Relaxed structures: Sr2Pt2SiGe5

In Sr2Pt2SiGe5, a fraction x of the Sr atoms was replaced by Ca. Every composition used one cell of 10 atoms with 2 of these sites, and the atoms and the lattice relaxed.

SrCaPt2SiGe5 (Amm2), relaxed in PBEsol (VASP):
{"group": "Amm2", "cell": {"a": 6.255, "b": 6.297, "c": 9.918}, "sites": [["Ca", "2a", 0, 0, 0.9978], ["Ge", "2b", 0.5, 0, 0.8988], ["Ge", "8f", 0.2427, 0.2454, 0.2557], ["Pt", "2a", 0, 0, 0.6367], ["Pt", "2b", 0.5, 0, 0.1435], ["Si", "2a", 0, 0, 0.4009], ["Sr", "2b", 0.5, 0, 0.5018]]}

Ca2Pt2SiGe5 (Amm2), relaxed in PBEsol (VASP):
{"group": "Amm2", "cell": {"a": 6.192, "b": 6.25, "c": 9.91}, "sites": [["Ca", "2a", 0, 0, 0.9986], ["Ca", "2b", 0.5, 0, 0.501], ["Ge", "2b", 0.5, 0, 0.9001], ["Ge", "8f", 0.2444, 0.2468, 0.2562], ["Pt", "2a", 0, 0, 0.6345], ["Pt", "2b", 0.5, 0, 0.1429], ["Si", "2a", 0, 0, 0.4005]]}
